Relaxed structures: amorphous Ge10Te83S7

A learned potential made each cell by melting and quenching, and DFT then relaxed it at 0 K.

A cell of the glass, with its volume free (10 Ge, 7 S and 83 Te atoms), relaxed in r2SCAN+rVV10:
100
Lattice="15.2427 0 0 0 15.2427 0 0 0 15.2427" pbc="T T T"
Ge 11.75 2.287 0.042
Te 14.496 4.743 0.146
Te 3.054 5.485 0.138
Te 10.332 0.087 0.182
Te 11.807 11.298 0.409
Te 0.782 11.401 0.397
Te 7.826 10.579 0.47
S 10.572 4.111 0.574
Te 12.009 7.997 0.715
Te 4.272 13.33 0.707
Te 6.998 13.277 0.724
Te 14.082 2.161 1.231
Te 2.609 1.737 1.317
Ge 12.279 5.415 1.294
Te 8.534 7.336 1.309
Te 6.662 1.757 1.788
Te 13.362 14.32 1.821
Te 15.166 7.809 2.113
Te 2.759 8.193 2.053
Te 0.81 13.725 2.143
Ge 3.388 3.998 2.281
Te 6.346 7.328 2.98
Te 10.423 8.283 3.194
Te 14.7 10.369 3.198
Te 5.845 3.929 3.255
S 12.724 5.137 3.49
Te 6.975 10.133 3.683
S 10.334 1.52 3.972
Te 1.696 4.894 4.126
Te 7.303 13.17 4.171
S 9.097 4.931 4.267
Te 12.526 13.487 4.367
Te 3.959 0.128 4.517
Te 1.207 1.013 4.458
Ge 11.063 6.12 4.71
Te 3.387 7.443 4.731
Te 3.984 12.423 4.911
Ge 11.907 0.571 5.281
Te 13.88 2.323 5.44
Ge 9.472 3.04 5.397
Te 13.185 9.281 5.381
Te 5.088 9.714 5.714
Te 1.522 11.934 6.054
Te 2.942 3.636 6.271
Te 10.079 11.094 6.331
Te 7.341 1.93 6.368
Te 6.66 5.923 6.383
Te 0.062 7.738 6.367
Te 8.795 8.466 6.681
Te 7.84 12.915 6.867
S 10.905 3.647 6.99
Te 3.337 0.317 7.212
S 11.135 15.21 7.301
Te 4.05 5.957 7.471
Te 11.159 7.169 7.484
Te 14.966 1.184 7.742
Te 14.175 5.603 7.69
Te 13.565 11.756 8.133
Te 5.625 14.516 8.315
Ge 11.105 1.909 8.401
Ge 7.398 2.982 8.758
Te 7.848 5.527 8.928
Te 2.003 12.207 8.856
Te 10.82 11.053 9.014
Te 4.6 11.628 9.224
Te 4.865 8.68 9.346
Te 13.344 2.471 9.607
Te 7.921 9.937 9.571
Te 4.942 2.651 9.725
Te 2.156 8.162 9.767
Te 9.234 1.8 10.234
Te 14.405 6.473 10.379
Te 11.225 7.748 10.402
Te 14.085 13.295 10.407
Te 1.58 0.689 10.772
Te 8.088 13.898 10.853
Te 1.656 5.241 11.081
Te 11.143 13.769 11.076
Te 11.38 5.229 11.51
Te 5.081 4.639 11.682
Te 13.861 10.71 11.823
Te 7.145 11.453 11.798
Te 4.353 0.255 11.924
Te 8.618 4.773 11.906
Te 2.084 9.643 12.149
Te 0.744 2.838 12.339
Te 7.191 0.57 12.83
Te 8.301 7.395 12.805
S 12.025 2.184 13.024
Ge 11.8 15.177 13.231
Te 13.528 7.947 13.292
Te 3.602 13.127 13.294
Te 4.604 9.406 13.585
Te 9.662 11.195 13.657
Te 14.259 14.468 13.843
Te 3.606 2.92 14.036
Te 5.777 6.929 14.045
Ge 13.862 11.885 14.184
Te 0.776 8.317 14.488
Te 6.46 3.075 14.562

A cell of the glass, with its volume free (10 Ge, 7 S and 83 Te atoms), relaxed in r2SCAN+rVV10:
100
Lattice="15.2658 0 0 0 15.2658 0 0 0 15.2658" pbc="T T T"
Te 7.368 11.721 0.158
Te 6.915 3.147 0.331
Te 14.415 2.73 0.614
Te 7.493 7.705 0.687
Te 0.987 11.033 0.834
Te 4.484 12.362 0.786
Te 13.131 14.007 0.906
Te 1.35 8.28 1.339
Te 12.676 8.235 1.395
Te 9.414 2.364 1.558
Te 4.869 8.302 1.56
Te 2.721 3.505 1.862
Te 14.347 5.045 2.451
Te 8.366 13.202 2.479
Te 12.291 1.198 2.571
Te 10.697 9.699 2.631
S 4.753 0.382 2.706
Te 10.14 4.972 2.737
Ge 7.803 6.149 2.747
Te 5.717 4.551 2.907
S 1.736 13.533 2.885
Te 1.751 5.665 3.35
Te 13.379 12.149 3.628
Te 14.97 8.56 3.74
Ge 2.81 0.042 3.764
Te 1.134 1.987 3.834
Te 4.679 6.965 4.111
Te 6.405 12.259 4.203
Te 1.978 10.132 4.431
Te 10.573 7.679 4.648
Ge 0.267 13.27 4.57
Ge 5.622 14.709 4.564
Te 13.026 3.704 4.67
Te 7.765 7.826 4.827
Te 11.745 15.106 5.017
S 7.258 0.736 5.36
Te 10.004 11.468 5.748
S 3.705 14.749 5.781
Te 15.097 0.149 5.958
Ge 12.601 11.361 6.041
S 1.188 11.751 6.016
Te 4.014 2.812 6.299
Te 13.467 8.864 6.421
Te 11.043 1.947 6.526
Te 14.497 4.953 6.708
Te 2.255 8.136 6.909
Te 7.866 5.315 6.954
Te 4.707 5.329 7.115
Ge 6.198 1.617 7.154
Te 10.697 5.542 7.162
Te 5.244 11.898 7.588
Te 5.373 9.012 7.689
Te 9.211 13.406 7.685
Te 13.348 12.98 8.001
Te 1.203 2.361 8.279
Ge 0.124 9.276 8.313
Te 8.125 9.211 8.519
Te 13.697 2.769 8.641
Te 7.822 2.999 8.605
Te 2.288 5.968 8.791
Te 5.338 15.011 8.789
Ge 7.63 11.716 8.904
Te 1.478 13.308 9.293
Te 10.993 6.806 9.617
Te 14.692 6.913 9.605
Te 13.157 10.832 9.786
Te 3.488 11.513 9.94
Te 7.847 15.127 10.021
Te 1.626 0.655 10.451
Te 13.575 0.441 10.568
Te 10.858 4.232 10.751
Te 10.591 10.957 10.796
Te 3.514 7.52 11.048
Te 10.827 0.863 11.056
S 4.393 3.439 11.222
Te 7.296 6.323 11.373
Te 7.253 12.559 11.393
Ge 4.931 5.502 11.951
Te 0.857 3.809 12.063
Te 14.292 8.11 12.186
Te 15.166 12.533 12.322
Te 8.816 4.395 12.723
Te 2.288 10.745 12.738
Te 11.575 8.142 12.784
Te 7.069 9.943 12.807
Te 11.086 12.571 13.025
Ge 3.208 3.434 13.164
Te 4.586 8.898 13.468
Te 3.91 12.966 13.507
Te 1.27 14.646 13.718
Te 10.689 1.763 13.767
Te 13.805 0.366 13.905
Te 14.296 4.718 13.913
S 4.245 5.215 14.095
Te 6.563 0.588 14.435
Te 13.874 11.429 14.63
Te 3.543 1.366 14.683
Te 10.065 10.794 14.83
Te 11.138 6.475 15.031
Te 9.208 14.973 14.953

A cell of the glass, with its volume free (10 Ge, 7 S and 83 Te atoms), relaxed in r2SCAN+rVV10:
100
Lattice="15.2505 0 0 0 15.2505 0 0 0 15.2505" pbc="T T T"
Te 11.279 0.101 0.135
Te 7.285 12.926 0.419
Ge 12.411 12.972 0.473
Te 12.705 9.186 0.722
Te 0.793 6.634 0.809
S 4.487 1.248 0.91
Te 5.158 6.323 0.885
S 2.23 13.875 1.122
Te 12.899 4.018 1.328
Te 8.333 1.072 1.557
Te 2.58 8.637 1.725
Te 10.644 5.448 1.915
Te 8.356 8.074 1.952
Te 4.705 11.099 2.052
Ge 2.744 0.566 2.151
Te 12.389 1.517 2.344
Te 9.18 12.104 2.37
Te 6.822 4.715 2.517
Te 0.466 10.364 2.497
Ge 5.956 1.215 2.635
Te 0.823 2.326 2.615
Te 2.073 4.817 2.724
Ge 1.432 12.735 2.907
Te 12.755 12.336 3.027
Te 10.447 9.354 3.259
Te 6.127 8.939 3.521
S 5.814 14.583 3.828
Te 14.701 14.066 3.901
Te 5.126 3.226 4.103
Ge 3.658 14.913 4.281
Te 10.059 15.177 4.256
Te 9.266 3.626 4.582
Te 14.222 6.34 4.566
S 2.9 12.846 4.653
Te 11.871 7.741 5.223
Te 8.922 12.811 5.213
Te 6.197 6.536 5.394
Te 13.801 3.788 5.52
Te 3.772 9.602 5.551
S 3.166 1.127 5.929
Te 8.218 1.426 6.016
Te 12.481 0.426 6.172
Te 12.264 10.654 6.346
Te 8.586 5.518 6.621
Te 2.471 6.816 6.621
Ge 5.537 8.465 7.083
Te 7.176 10.481 7.323
Te 1.053 10.076 7.365
Te 6.209 3.077 7.49
Te 5.819 13.898 7.525
Te 14.946 0.82 7.553
Ge 4.615 0.936 7.696
Te 0.523 12.858 7.663
Te 1.889 4.237 7.764
Te 12.139 13.324 7.846
Ge 14.419 4.889 7.929
Te 11.212 4.72 8.204
Te 9.397 13.585 8.183
Te 13.683 9.293 8.285
Te 9.382 9.363 8.482
Te 4.031 7.372 8.913
Te 4.121 12.455 9.217
Te 11.395 2.303 9.537
Te 7.956 6.846 9.519
Te 14.203 2.578 9.65
Te 3.108 1.252 9.84
Te 7.755 2.481 9.811
Ge 0.059 12.282 10.203
Te 10.751 6.502 10.311
Te 1.811 10.331 10.582
Te 12.789 11.499 10.57
Te 2.001 4.531 10.666
Te 0.496 6.878 10.888
Te 9.146 10.83 10.913
Te 6.85 4.727 11.148
Te 5.788 12.393 11.409
Te 13.416 5.478 11.518
Te 5.809 8.332 11.6
S 0.632 13.942 11.61
Te 11.96 14.019 11.671
Te 5.019 1.161 11.965
Te 9.221 1.609 12.651
Te 8.393 8.924 12.725
Ge 14.156 14.279 13.023
Te 4.387 14.001 13.151
Te 1.907 1.404 13.287
Te 10.961 3.784 13.293
Te 2.249 10.891 13.335
Te 3.671 8.504 13.413
Te 9.135 13.287 13.585
Te 4.473 4.912 13.849
Te 12.486 7.135 13.839
Te 14.376 1.447 13.913
Te 14.706 8.831 13.92
Te 1.78 4.161 13.98
Te 7.192 2.179 14.36
Te 9.323 5.475 14.566
Te 10.914 11.105 14.594
S 14.415 12.807 14.703
Te 5.953 10.528 14.923

A cell of the glass, with its volume free (10 Ge, 7 S and 83 Te atoms), relaxed in r2SCAN+rVV10:
100
Lattice="15.1851 0 0 0 15.1851 0 0 0 15.1851" pbc="T T T"
Te 8.322 5.457 0.188
Te 9.922 12.623 0.189
Te 11.848 14.81 0.309
Te 14.257 1.761 0.646
Te 1.046 7.116 0.616
Te 6.633 9.428 0.726
Te 3.932 8.621 0.831
Te 14.725 9.64 0.75
Te 12.183 6.558 0.975
Te 2.674 4.284 1.119
Te 9.679 7.882 1.102
Te 1.575 13.327 1.308
Te 13.993 12.533 1.546
Te 3.923 0.675 1.921
Te 11.218 10.874 1.901
Te 5.818 2.829 2.103
Te 11.367 3.207 2.086
Te 6.411 11.803 2.083
S 8.707 0.182 2.477
Ge 10.901 0.672 2.612
Te 13.288 8.155 2.935
Te 15.084 4.157 2.993
Te 4.039 6.738 2.968
Te 6.626 5.873 3.139
Te 1.779 10.46 3.057
Ge 7.75 1.851 3.646
Te 14.445 0.127 4.308
Te 9.32 3.869 4.299
Te 14.481 11.185 4.328
Te 2.788 1.186 4.435
Te 0.773 6.376 4.433
Te 4.057 3.708 4.618
Te 12.682 3.924 4.596
Te 5.983 10.13 4.781
Te 3.692 11.902 4.801
Te 8.443 7.8 4.922
Te 11.711 14.939 4.887
Te 11.019 11.444 5.017
Te 6.568 13.49 5.046
Te 6.612 0.962 5.875
Te 10.911 8.794 5.953
Te 0.478 13.419 6.119
Ge 2.023 8.928 6.343
Te 2.233 4.953 6.358
Te 14.463 9.324 6.56
Te 14.465 1.963 6.828
Te 7.862 3.922 6.802
Te 13.705 5.645 7.125
S 5.685 6.72 7.31
Ge 8.033 6.729 7.4
Te 9.229 15.142 7.409
Te 2.632 11.305 7.53
Ge 7.145 12.948 7.561
Te 6.581 10.35 7.698
Te 1.278 0.394 8.013
Te 11.075 5.758 8.012
Te 10.946 11.551 7.992
Te 10.11 2.782 8.077
S 5.351 14.007 8.492
Te 2.006 7.538 8.648
Te 11.57 14.169 8.773
Te 14.701 3.871 9.056
Te 13.788 10.557 9.087
S 4.121 4.14 9.408
Ge 5.511 5.907 9.372
Te 1.343 9.913 9.991
S 7.451 5.037 10.092
S 6.928 1.661 10.189
Te 15.136 14.319 10.299
Te 9.252 8.648 10.396
Ge 6.274 14.673 10.408
Te 11.736 7.186 10.461
Te 12.178 2.315 10.601
Te 6.692 10.735 10.639
Ge 5.051 2.705 10.875
Te 4.757 7.921 10.856
S 3.313 1.283 10.959
Te 8.207 13.031 11.07
Te 14.678 1.571 11.641
Ge 8.201 6.505 11.666
Te 12.057 11.429 11.665
Te 10.626 0.302 11.793
Te 14.804 6.444 11.918
Ge 4.477 14.878 12.042
Te 2.696 13.031 12.37
Te 12.269 8.984 13.041
Te 9.819 4.963 13.082
Te 6.131 7.08 13.141
Te 14.029 12.979 13.097
Te 1.839 7.586 13.218
Te 0.502 10.663 13.272
Te 5.284 3.492 13.357
Te 9.52 8.961 13.555
Te 4.525 11.295 13.565
Te 2.067 3.709 13.679
Te 14.409 4.232 13.765
Te 5.696 0.728 14.153
Te 10.056 1.492 14.239
Te 0.895 0.025 14.53
Te 6.539 12.914 14.527

A cell of the glass, with its volume free (10 Ge, 7 S and 83 Te atoms), relaxed in r2SCAN+rVV10:
100
Lattice="15.1393 0 0 0 15.1393 0 0 0 15.1393" pbc="T T T"
Te 1.268 1.47 0.061
Te 10.679 3.822 0.357
Te 7.75 12.461 0.684
S 12.458 0.628 0.761
Te 1.556 6.711 0.99
Te 3.274 9.976 1.225
Te 9.384 14.745 1.2
Te 3.444 14.185 1.417
Ge 14.507 0.293 1.502
Te 14.713 12.836 1.556
Te 14.221 5.102 1.679
Te 7.179 1.489 1.851
Te 4.745 3.627 1.879
Te 5.646 7.779 2.043
Te 0.337 8.82 2.334
Te 8.772 10.195 2.286
Te 11.46 11.064 2.261
Te 11.82 3.752 2.845
Te 7.577 5.97 2.922
Te 2.378 2.495 2.982
Te 9.927 7.428 3.168
Te 5.557 14.883 3.193
Te 4.192 11.2 3.571
Te 14.557 1.147 4.01
Te 13.944 6.988 4.098
S 2.77 6.631 4.242
Te 11.479 14.383 4.252
Te 8.805 13.452 4.376
Te 12.498 10.282 4.613
Te 5.686 9.128 4.689
Te 0.554 13.982 5.149
Te 4.687 5.357 5.324
Te 9.428 3.961 5.353
Te 3.588 2.742 5.517
Ge 0.98 6.29 5.455
Te 7.516 0.574 5.63
Te 1.46 10.204 5.909
Te 9.926 6.595 6
Te 3.092 14.63 5.951
Te 12.407 12.783 6.239
Te 13.026 5.048 6.331
Te 0.468 3.954 6.43
Te 9.2 11.596 6.616
Te 6.423 11.77 6.637
Te 6.899 3.659 6.786
Te 11.877 1.927 7.411
Te 4.433 8.034 7.525
Te 0.78 8.006 7.599
Te 13.13 8.056 7.837
Te 3.431 10.7 7.769
Te 6.322 14.337 7.772
Te 14.461 1.112 8.147
Te 2.677 0.865 8.496
Te 10.218 15.046 8.477
Te 7.023 5.951 8.571
Te 9.528 9.449 8.623
Te 9.855 5.363 8.923
Te 13.058 10.695 9.019
Te 3.882 4.053 9.375
Te 1.327 12.964 9.538
Te 12.262 4.031 10.134
Te 1.332 4.812 10.19
Te 3.826 7.035 10.217
Te 7.534 8.42 10.281
Te 9.342 1.593 10.514
Te 0.75 10.341 10.495
Te 14.986 2.488 10.607
S 5.111 12.74 10.585
Te 6.517 1.361 10.669
Te 12.462 14.282 10.803
Te 11.341 9.819 11.203
Te 3.374 9.699 11.329
Te 8.684 12.447 11.257
Ge 3.137 13.61 11.31
Te 3.379 1.049 11.373
Ge 9.581 6.733 11.41
Ge 6.623 14.044 11.649
Te 8.147 4.611 12.101
Te 12.058 5.58 12.426
Te 14.668 7.21 12.41
Ge 10.584 13.716 12.557
Te 14.462 14.489 12.759
Ge 13.095 9.184 13.161
S 2.539 12.664 13.248
Te 9.403 8.693 13.441
Te 3.466 5.144 13.499
Te 9.403 0.657 13.638
Te 2.085 8.195 13.604
S 5.855 14.528 13.719
Ge 12.264 2.004 14.04
S 14.579 10.595 14.069
Te 5.554 6.919 14.212
S 11.369 12.351 14.2
Ge 13.615 12.606 14.329
Te 4.687 2.799 14.352
Te 14.74 3.534 14.356
Ge 4.415 12.98 14.462
Te 5.537 10.64 14.668
Te 7.78 5.274 14.78
Te 11.562 7.91 14.935

A cell of the glass, with its volume free (10 Ge, 7 S and 83 Te atoms), relaxed in r2SCAN+rVV10:
100
Lattice="15.2321 0 0 0 15.2321 0 0 0 15.2321" pbc="T T T"
Te 9.951 4.146 0.286
Te 3.019 6.767 0.54
Te 13.961 0.312 0.687
Te 3.187 2.286 0.664
S 8.339 7.801 0.776
Te 8.187 13.467 0.907
Te 10.63 12.313 0.957
Te 2.622 9.73 1.099
S 11.582 8.544 1.419
Te 1.881 12.659 1.548
Te 12.348 3.921 1.674
Te 1.327 0.674 2.214
Te 14.506 12.251 2.248
Te 0.247 6.388 2.644
Ge 9.675 8.173 2.568
Te 7.412 3.408 2.667
Te 5.359 14.109 2.737
Te 4.77 9.916 2.933
Te 5.08 6.783 3.014
S 8.673 10.008 3.399
Te 4.746 3.891 3.493
Te 8.256 0.967 3.747
Te 0.372 8.953 3.809
Te 3.665 0.654 3.974
Te 9.997 5.996 3.959
Te 12.496 0.313 4.129
S 11.918 11.073 4.227
Te 14.852 2.678 4.37
Te 1.64 4.71 4.361
Te 6.219 12.518 4.892
Te 10.547 2.046 5.066
Ge 9.832 10.924 5.126
Te 0.275 12.188 5.115
Te 6.79 7.078 5.364
Te 3.327 9.419 5.398
Te 8.812 13.369 5.541
Te 11.411 7.557 5.73
Ge 13.096 11.945 5.922
Te 13.172 4.06 6.144
Te 14.546 8.141 6.249
Te 5.755 1.723 6.519
Te 5.849 9.426 6.599
Te 12.029 14.186 6.736
Te 1.897 15.051 6.692
Te 4.093 5.79 6.952
Te 3.138 2.329 7.306
Te 8.367 3.752 7.292
Te 9.438 9.488 7.388
Te 1.526 8.859 8.009
Te 13.046 10.364 7.994
Te 13.988 2.328 8.209
Te 3.975 12.902 8.152
Te 10.727 5.036 8.306
Te 1.818 6.183 8.587
Te 6.73 0.223 8.656
Te 5.931 5.819 9.019
Te 8.973 11.642 9.105
Te 0.446 14.653 9.118
Ge 8.465 2.049 9.277
Te 11.655 12.473 9.331
S 10.51 1.062 9.35
Ge 11.738 2.92 9.545
Te 13.411 6.529 9.523
Te 9.002 7.272 10.138
Te 5.045 8.261 10.055
Te 5.571 11.572 10.07
Ge 2.569 13.63 10.221
Te 0.753 3.302 10.283
Te 11.577 8.196 11.181
Ge 14.008 4.707 11.292
Te 14.522 11.454 11.321
S 3.928 15.035 11.389
Te 8.398 3.337 11.565
Te 8.132 14.196 11.576
S 12.318 3.259 11.67
Ge 5.587 13.559 11.8
Te 5.118 4.085 11.858
Te 7.64 8.992 11.937
Te 13.897 14.625 11.865
Te 14.697 8.629 12.081
Te 1.897 11.849 12.077
Te 3.472 7.961 12.353
Te 2.438 4.751 12.534
Ge 8.361 1.134 13.056
Te 10.032 10.025 13.145
Te 1.805 2.121 13.42
Te 14.68 5.756 13.542
Te 10.74 5.9 13.496
Te 11.459 13.643 13.706
Te 0.414 14.355 13.936
Te 4.714 12.687 14.117
Te 10.678 1.026 14.35
Te 5.329 7.436 14.325
Te 6.197 1.041 14.533
Te 5.784 3.79 14.544
Te 13.586 11.553 14.715
Te 15.065 9.196 14.821
Ge 10.263 8.053 14.877
Te 14.246 3.164 15.009
Te 6.808 11.221 15.034
